Relaxed structures: Fm-3m Al(100) on P4/mbm KAlF4(001)

13 cells of Al(100) on 4 of KAlF4(001), with [05-1] along [100]; the film is strained by −1.8% and −1.8% in the plane and +2.1% along its normal. The learned potential PET-MAD placed the film on the substrate, for up to three pairs of terminations. DFT then relaxed up to 6 Å on each side of the interface, with the rest of the substrate held and the rest of the film rigid, and the same atoms of each slab alone.

The interface (Al102F96K24), relaxed in r2SCAN+rVV10:
222
Lattice="9.9631 0 0 0 9.9631 0 0 0 44.8" pbc="T T F"
K 4.971 2.484 7.035
K 9.953 2.484 7.035
K 4.971 7.466 7.035
K 9.953 7.466 7.035
F 2.482 2.501 7.69
F 7.463 2.501 7.69
F 4.96 4.974 7.69
F 9.942 4.974 7.69
F 2.482 7.482 7.69
F 7.463 7.482 7.69
F 4.96 9.956 7.69
F 9.942 9.956 7.69
Al 4.971 0 9.462
Al 9.953 0 9.462
F 1.517 0.964 9.459
F 6.499 0.964 9.459
F 4.023 1.542 9.46
F 9.004 1.542 9.46
Al 2.48 2.493 9.462
Al 7.462 2.493 9.462
F 0.935 3.437 9.463
F 5.917 3.437 9.463
F 3.441 4.021 9.482
F 8.423 4.021 9.482
Al 4.971 4.981 9.462
Al 9.953 4.981 9.462
F 1.517 5.946 9.459
F 6.499 5.946 9.459
F 4.023 6.524 9.46
F 9.004 6.524 9.46
Al 2.48 7.474 9.462
Al 7.462 7.474 9.462
F 0.935 8.418 9.463
F 5.917 8.418 9.463
F 3.441 9.003 9.482
F 8.423 9.003 9.482
F 4.978 0.007 11.233
F 9.96 0.007 11.233
F 2.476 2.484 11.234
F 7.458 2.484 11.234
F 4.978 4.989 11.233
F 9.96 4.989 11.233
F 2.476 7.465 11.234
F 7.458 7.465 11.234
K 2.491 0 12.544
K 7.472 0 12.544
K 0 2.491 12.544
K 4.982 2.491 12.544
K 2.491 4.982 12.544
K 7.472 4.982 12.544
K 0 7.472 12.544
K 4.982 7.472 12.544
F 0 0 13.838
F 4.982 0 13.838
F 2.491 2.491 13.838
F 7.472 2.491 13.838
F 0 4.982 13.838
F 4.982 4.982 13.838
F 2.491 7.472 13.838
F 7.472 7.472 13.838
Al 0 0 15.606
Al 4.982 0 15.606
F 1.546 0.945 15.606
F 6.527 0.945 15.606
F 4.037 1.546 15.606
F 9.018 1.546 15.606
Al 2.491 2.491 15.606
Al 7.472 2.491 15.606
F 0.945 3.436 15.606
F 5.926 3.436 15.606
F 3.436 4.037 15.606
F 8.417 4.037 15.606
Al 0 4.982 15.606
Al 4.982 4.982 15.606
F 1.546 5.926 15.606
F 6.527 5.926 15.606
F 4.037 6.527 15.606
F 9.018 6.527 15.606
Al 2.491 7.472 15.606
Al 7.472 7.472 15.606
F 0.945 8.417 15.606
F 5.926 8.417 15.606
F 3.436 9.018 15.606
F 8.417 9.018 15.606
F 0 0 17.374
F 4.982 0 17.374
F 2.491 2.491 17.374
F 7.472 2.491 17.374
F 0 4.982 17.374
F 4.982 4.982 17.374
F 2.491 7.472 17.374
F 7.472 7.472 17.374
K 2.491 0 18.668
K 7.472 0 18.668
K 0 2.491 18.668
K 4.982 2.491 18.668
K 2.491 4.982 18.668
K 7.472 4.982 18.668
K 0 7.472 18.668
K 4.982 7.472 18.668
F 2.44 2.535 19.974
F 7.423 2.535 19.976
F 0.044 4.929 19.973
F 5.029 4.93 19.972
F 2.441 7.518 19.97
F 7.422 7.518 19.972
F 0.045 9.916 19.974
F 5.03 9.915 19.974
F 4.036 1.545 21.634
F 9.017 1.545 21.634
F 4.036 6.526 21.628
F 9.017 6.528 21.628
Al 0.009 0.013 21.743
Al 4.993 0.014 21.743
F 1.557 0.957 21.737
F 6.54 0.957 21.74
Al 2.504 2.501 21.744
Al 7.486 2.5 21.745
F 3.449 4.048 21.733
F 8.43 4.049 21.736
Al 0.01 4.996 21.741
Al 4.993 4.995 21.741
F 1.558 5.94 21.73
F 6.541 5.939 21.732
Al 2.505 7.484 21.739
Al 7.485 7.484 21.741
F 3.448 9.031 21.73
F 8.428 9.031 21.732
F 0.979 3.471 21.82
F 5.96 3.468 21.82
F 0.977 8.45 21.817
F 5.958 8.45 21.817
F 4.952 0.074 23.51
F 9.932 0.073 23.51
F 2.57 2.463 23.509
F 7.549 2.463 23.512
F 4.955 5.061 23.507
F 9.936 5.063 23.507
F 2.569 7.446 23.505
F 7.552 7.446 23.508
K 2.469 4.961 24.106
K 7.451 4.961 24.117
K 2.464 9.938 24.115
K 7.445 9.937 24.127
Al 0.833 2.474 27.546
Al 4.659 3.244 27.546
Al 0.062 6.301 27.542
Al 3.89 7.072 27.546
Al 7.726 7.835 27.544
Al 5.423 9.373 27.547
Al 9.264 0.176 27.556
Al 3.129 0.948 27.596
Al 6.959 1.713 27.56
Al 8.498 4.004 27.584
Al 2.361 4.772 27.631
Al 6.186 5.539 27.584
Al 1.594 8.599 27.576
Al 1.208 0.558 29.582
Al 5.048 1.327 29.577
Al 8.879 2.087 29.577
Al 2.746 2.854 29.592
Al 6.574 3.622 29.582
Al 0.44 4.388 29.589
Al 4.281 5.159 29.59
Al 8.11 5.926 29.579
Al 1.975 6.694 29.587
Al 5.808 7.461 29.572
Al 9.638 8.219 29.571
Al 3.514 8.986 29.581
Al 7.343 9.754 29.572
Al 9.257 0.172 31.586
Al 3.129 0.939 31.588
Al 6.961 1.706 31.586
Al 0.827 2.473 31.589
Al 4.662 3.24 31.589
Al 8.49 4.006 31.588
Al 2.361 4.774 31.59
Al 6.194 5.542 31.587
Al 0.06 6.307 31.588
Al 3.895 7.074 31.588
Al 7.724 7.84 31.585
Al 1.593 8.606 31.587
Al 5.428 9.372 31.586
Al 1.211 0.558 33.561
Al 5.043 1.324 33.561
Al 8.875 2.091 33.561
Al 2.744 2.857 33.561
Al 6.576 3.624 33.561
Al 0.445 4.39 33.561
Al 4.277 5.156 33.561
Al 8.109 5.923 33.561
Al 1.978 6.689 33.561
Al 5.81 7.455 33.561
Al 9.642 8.222 33.561
Al 3.51 8.988 33.561
Al 7.343 9.755 33.561
Al 9.258 0.175 35.605
Al 3.127 0.941 35.605
Al 6.959 1.708 35.605
Al 0.828 2.474 35.605
Al 4.66 3.24 35.605
Al 8.492 4.007 35.605
Al 2.361 4.773 35.605
Al 6.192 5.54 35.605
Al 0.061 6.306 35.605
Al 3.893 7.072 35.605
Al 7.725 7.839 35.605
Al 1.594 8.605 35.605
Al 5.426 9.372 35.605
Al 1.213 0.556 37.661
Al 5.045 1.323 37.661
Al 8.877 2.089 37.661
Al 2.746 2.856 37.661
Al 6.578 3.622 37.661
Al 0.446 4.388 37.661
Al 4.278 5.155 37.661
Al 8.11 5.921 37.661
Al 1.979 6.688 37.661
Al 5.811 7.454 37.661
Al 9.643 8.22 37.661
Al 3.512 8.987 37.661
Al 7.344 9.753 37.661

The strained slab of Fm-3m Al(100) alone (Al78), relaxed in r2SCAN+rVV10:
78
Lattice="9.9631 0 0 0 9.9631 0 0 0 24" pbc="T T F"
Al 9.257 0.172 7.015
Al 3.126 0.939 7.015
Al 6.958 1.705 7.015
Al 0.827 2.472 7.015
Al 4.659 3.238 7.015
Al 8.491 4.005 7.015
Al 2.36 4.771 7.015
Al 6.192 5.537 7.015
Al 0.061 6.304 7.015
Al 3.892 7.07 7.015
Al 7.724 7.837 7.015
Al 1.593 8.603 7.015
Al 5.425 9.369 7.015
Al 1.21 0.556 9.03
Al 5.042 1.322 9.03
Al 8.874 2.089 9.03
Al 2.743 2.855 9.03
Al 6.575 3.621 9.03
Al 0.444 4.388 9.03
Al 4.276 5.154 9.03
Al 8.108 5.921 9.03
Al 1.976 6.687 9.03
Al 5.808 7.453 9.03
Al 9.64 8.22 9.03
Al 3.509 8.986 9.03
Al 7.341 9.753 9.03
Al 9.257 0.172 11.04
Al 3.126 0.939 11.04
Al 6.958 1.705 11.04
Al 0.827 2.472 11.04
Al 4.659 3.238 11.04
Al 8.491 4.004 11.04
Al 2.359 4.771 11.04
Al 6.191 5.537 11.04
Al 0.06 6.304 11.04
Al 3.892 7.07 11.04
Al 7.724 7.836 11.04
Al 1.593 8.603 11.04
Al 5.425 9.369 11.04
Al 1.21 0.556 13.02
Al 5.042 1.322 13.02
Al 8.873 2.088 13.02
Al 2.742 2.855 13.02
Al 6.574 3.621 13.02
Al 0.443 4.388 13.02
Al 4.275 5.154 13.02
Al 8.107 5.92 13.02
Al 1.976 6.687 13.02
Al 5.808 7.453 13.02
Al 9.64 8.22 13.02
Al 3.509 8.986 13.02
Al 7.341 9.752 13.02
Al 9.256 0.172 15.064
Al 3.125 0.939 15.064
Al 6.957 1.705 15.064
Al 0.826 2.472 15.064
Al 4.658 3.238 15.064
Al 8.49 4.005 15.064
Al 2.359 4.771 15.064
Al 6.191 5.537 15.064
Al 0.06 6.304 15.064
Al 3.892 7.07 15.064
Al 7.723 7.837 15.064
Al 1.592 8.603 15.064
Al 5.424 9.369 15.064
Al 1.211 0.554 17.119
Al 5.043 1.321 17.119
Al 8.875 2.087 17.119
Al 2.744 2.853 17.119
Al 6.576 3.62 17.119
Al 0.445 4.386 17.119
Al 4.277 5.152 17.119
Al 8.109 5.919 17.119
Al 1.977 6.685 17.119
Al 5.809 7.452 17.119
Al 9.641 8.218 17.119
Al 3.51 8.984 17.119
Al 7.342 9.751 17.119
